Relaxed crystal structures

LaVF7 (C2/c), relaxed in r2SCAN+U+rVV10:
{"group": "C2/c", "cell": {"a": 4.567, "b": 10.628, "c": 10.169, "beta": 96.94}, "sites": [["La", "4e", 0, 0.2921, 0.25], ["V", "4a", 0, 0, 0], ["F", "4e", 0, 0.743, 0.25], ["F", "8f", 0.1387, 0.1489, 0.4324], ["F", "8f", 0.2124, 0.4081, 0.0598], ["F", "8f", 0.2278, 0.0231, 0.6629]]}

LaVF7 (P21), relaxed in r2SCAN+U+rVV10:
{"group": "P2_1", "cell": {"a": 6.455, "b": 4.994, "c": 8.161, "beta": 101.83}, "sites": [["La", "2a", 0.1667, 0.25, 0.1784], ["V", "2a", 0.6969, 0.7464, 0.2868], ["F", "2a", 0.8705, 0.03, 0.2843], ["F", "2a", 0.52, 0.4635, 0.2721], ["F", "2a", 0.4585, 0.954, 0.2779], ["F", "2a", 0.9337, 0.5341, 0.3011], ["F", "2a", 0.7414, 0.7494, 0.518], ["F", "2a", 0.6559, 0.7457, 0.0513], ["F", "2a", -0.108, 0.258, 0.9376]]}

LaVF7 (P-1), relaxed in r2SCAN+U+rVV10:
{"group": "P-1", "cell": {"a": 6.529, "b": 4.79, "c": 8.045, "alpha": 91.54, "beta": 103.88, "gamma": 89.83}, "sites": [["La", "2i", 0.1693, 0.2729, 0.1852], ["V", "2i", 0.7091, 0.7667, 0.2892], ["F", "2i", 0.8569, 0.0773, 0.2509], ["F", "2i", 0.9611, 0.5884, 0.3441], ["F", "2i", 0.5249, 0.4969, 0.3178], ["F", "2i", 0.4716, 0.9796, 0.2183], ["F", "2i", 0.7417, 0.8757, 0.5191], ["F", "2i", 0.6853, 0.6519, 0.0614], ["F", "2i", 0.9009, 0.2412, 0.923]]}

LaVF7 (P-1), relaxed in r2SCAN+U+rVV10:
{"group": "P-1", "cell": {"a": 4.507, "b": 7.077, "c": 7.08, "alpha": 72.62, "beta": 91.01, "gamma": 77.63}, "sites": [["La", "2i", 0.3521, 0.7531, 0.1724], ["V", "2i", 0.1423, 0.2738, 0.3177], ["F", "2i", 1.0114, 0.1804, 0.5549], ["F", "2i", 0.4373, 0.3583, 0.4449], ["F", "2i", 0.9016, 0.5396, 0.2803], ["F", "2i", 0.3038, 0.405, 0.0894], ["F", "2i", 0.8554, 0.2265, 0.1662], ["F", "2i", 0.3873, 0.031, 0.3144], ["F", "2i", 0.221, 0.0912, 0.9328]]}

LaVF7 (P-1), relaxed in r2SCAN+U+rVV10:
{"group": "P-1", "cell": {"a": 4.631, "b": 7.425, "c": 7.181, "alpha": 75.51, "beta": 96.57, "gamma": 94.35}, "sites": [["La", "2i", 0.2594, 0.8135, 0.1915], ["V", "2i", 0.169, 0.3116, 0.3126], ["F", "2i", 0.9249, 0.1816, 0.4809], ["F", "2i", 0.4215, 0.315, 0.5374], ["F", "2i", 0.9873, 0.5317, 0.3105], ["F", "2i", 0.4165, 0.4726, 0.1763], ["F", "2i", 0.9144, 0.2853, 0.0999], ["F", "2i", 0.352, 0.1038, 0.2894], ["F", "2i", 0.2464, 0.0863, 0.9023]]}

LaVF7 (P21/c), relaxed in r2SCAN+U+rVV10:
{"group": "P2_1/n", "cell": {"a": 4.6, "b": 13.544, "c": 7.539, "beta": 98.05}, "sites": [["La", "4e", 0.2183, 0.099, 0.8644], ["V", "4e", 0.2012, 0.1519, 0.3949], ["F", "4e", 0.9427, 0.2416, 0.2874], ["F", "4e", 0.4441, 0.2629, 0.4452], ["F", "4e", 0.9859, 0.169, 0.5908], ["F", "4e", 0.4385, 0.0849, 0.5607], ["F", "4e", 0.9609, 0.0446, 0.3182], ["F", "4e", 0.3716, 0.1335, 0.1898], ["F", "4e", 0.265, 0.9495, 0.0576]]}

LaVF7 (Pmmn), relaxed in r2SCAN+U+rVV10:
{"group": "Pmmn", "origin": 2, "cell": {"a": 3.863, "b": 6.903, "c": 7.918}, "sites": [["La", "2a", 0.25, 0.25, 0.0883], ["V", "2b", 0.25, 0.75, 0.3817], ["F", "2a", 0.25, 0.25, 0.6252], ["F", "2b", 0.25, 0.75, 0.1393], ["F", "2b", 0.25, 0.75, 0.6092], ["F", "4e", 0.25, 0.0046, 0.3576], ["F", "4e", 0.25, 0.5343, 0.889]]}

LaVF7 (P21/c), relaxed in r2SCAN+U+rVV10:
{"group": "P2_1/c", "cell": {"a": 6.479, "b": 4.506, "c": 15.32, "beta": 75.52}, "sites": [["La", "4e", 0.2481, 0.1252, 0.6729], ["V", "4e", 0.2748, 0.2528, 0.9078], ["F", "4e", 0.9053, 0.1145, 0.7763], ["F", "4e", 0.0132, 0.4108, 0.9063], ["F", "4e", 0.4063, 0.4156, 0.7896], ["F", "4e", 0.2203, 0.9522, 0.8406], ["F", "4e", 0.1927, 0.1397, 0.0235], ["F", "4e", 0.5558, 0.1044, 0.8927], ["F", "4e", 0.3884, 0.5902, 0.9437]]}

LaVF7 (P21/c), relaxed in r2SCAN+U+rVV10:
{"group": "P2_1/n", "cell": {"a": 4.753, "b": 12.641, "c": 8.05, "beta": 91.59}, "sites": [["La", "4e", 0.26, 0.0829, 0.1546], ["V", "4e", 0.2542, 0.1474, 0.6592], ["F", "4e", 0.9348, 0.078, 0.7197], ["F", "4e", 0.42, 0.0165, 0.6486], ["F", "4e", 0.5352, 0.2332, 0.6003], ["F", "4e", 0.0597, 0.272, 0.7065], ["F", "4e", 0.1378, 0.1371, 0.4348], ["F", "4e", 0.3724, 0.151, 0.8818], ["F", "4e", 0.7694, 0.0517, 0.0582]]}

LaVF7 (P21/c), relaxed in r2SCAN+U+rVV10:
{"group": "P2_1/c", "cell": {"a": 4.818, "b": 6.547, "c": 15.648, "beta": 90.88}, "sites": [["La", "4e", 0.2689, 0.114, 0.0923], ["V", "4e", 0.7604, 0.6231, 0.1436], ["F", "4e", 0.0642, 0.7835, 0.1232], ["F", "4e", 0.5697, 0.855, 0.1707], ["F", "4e", 0.4945, 0.431, 0.1566], ["F", "4e", 0.9792, 0.404, 0.1128], ["F", "4e", 0.866, 0.6024, 0.2588], ["F", "4e", 0.6554, 0.6638, 0.0294], ["F", "4e", 0.2447, 0.9233, 0.9616]]}

LaVF7 (P21/c), relaxed in r2SCAN+U+rVV10:
{"group": "P2_1/n", "cell": {"a": 4.59, "b": 14.198, "c": 7.212, "beta": 95.22}, "sites": [["La", "4e", 0.2685, 0.9052, 0.1431], ["V", "4e", 0.1476, 0.1574, 0.3931], ["F", "4e", 0.9059, 0.0911, 0.527], ["F", "4e", 0.3897, 0.1556, 0.6161], ["F", "4e", 0.9588, 0.2689, 0.4526], ["F", "4e", 0.4001, 0.2401, 0.3018], ["F", "4e", 0.9156, 0.1482, 0.1702], ["F", "4e", 0.3483, 0.0531, 0.3107], ["F", "4e", 0.2413, 0.0388, 0.9194]]}

LaVF7 (P21/c), relaxed in r2SCAN+U+rVV10:
{"group": "P2_1/c", "cell": {"a": 4.801, "b": 11.117, "c": 9.199, "beta": 91.23}, "sites": [["La", "4e", 0.2742, 0.0423, 0.8244], ["V", "4e", 0.7893, 0.1982, 0.5145], ["F", "4e", 0.1118, 0.175, 0.6145], ["F", "4e", 0.6241, 0.0932, 0.6455], ["F", "4e", 0.8557, 0.0691, 0.3907], ["F", "4e", 0.4901, 0.2425, 0.4092], ["F", "4e", 0.9842, 0.2988, 0.3909], ["F", "4e", 0.7161, 0.3298, 0.6356], ["F", "4e", 0.2585, 1.013, 0.0833]]}

LaVF7 (P212121), relaxed in r2SCAN+U+rVV10:
{"group": "P2_12_12_1", "cell": {"a": 5.514, "b": 11.848, "c": 8.274}, "sites": [["La", "4a", 0.0106, 0.3297, 0.1693], ["V", "4a", -0.0005, 0.4047, 0.6767], ["F", "4a", 0.7175, 0.3164, 0.6792], ["F", "4a", 0.1828, 0.2734, 0.6952], ["F", "4a", 0.2828, 0.4905, 0.6792], ["F", "4a", 0.815, 0.5367, 0.6601], ["F", "4a", 1.0127, 0.3951, 0.4589], ["F", "4a", -0.0213, 0.4209, 0.8918], ["F", "4a", 0.3596, 0.2939, 0.0204]]}

LaVF7 (P-1), relaxed in r2SCAN+U+rVV10:
{"group": "P-1", "cell": {"a": 8.144, "b": 8.18, "c": 9.195, "alpha": 68.89, "beta": 66.19, "gamma": 80.75}, "sites": [["La", "2i", 0.1056, 0.3732, 0.1829], ["La", "2i", 0.3352, 0.1793, 0.8074], ["V", "2i", 0.1066, 0.8362, 0.2883], ["V", "2i", 0.4261, 0.6929, 0.7226], ["F", "2i", 0.0583, 0.7052, 0.5139], ["F", "2i", 0.0755, 0.0393, 0.3281], ["F", "2i", 0.0818, 0.3745, 0.9202], ["F", "2i", 0.1359, 0.17, 0.6757], ["F", "2i", 0.1364, 0.6328, 0.2453], ["F", "2i", 0.1498, 0.9593, 0.0598], ["F", "2i", 0.1854, 0.7317, 0.7457], ["F", "2i", 0.336, 0.3391, 0.2981], ["F", "2i", 0.3416, 0.2192, 0.0398], ["F", "2i", 0.3466, 0.5778, 0.9459], ["F", "2i", 0.3503, 0.8386, 0.2442], ["F", "2i", 0.4201, 0.901, 0.7614], ["F", "2i", 0.4297, 0.4785, 0.687], ["F", "2i", 0.493, 0.7941, 0.4993]]}
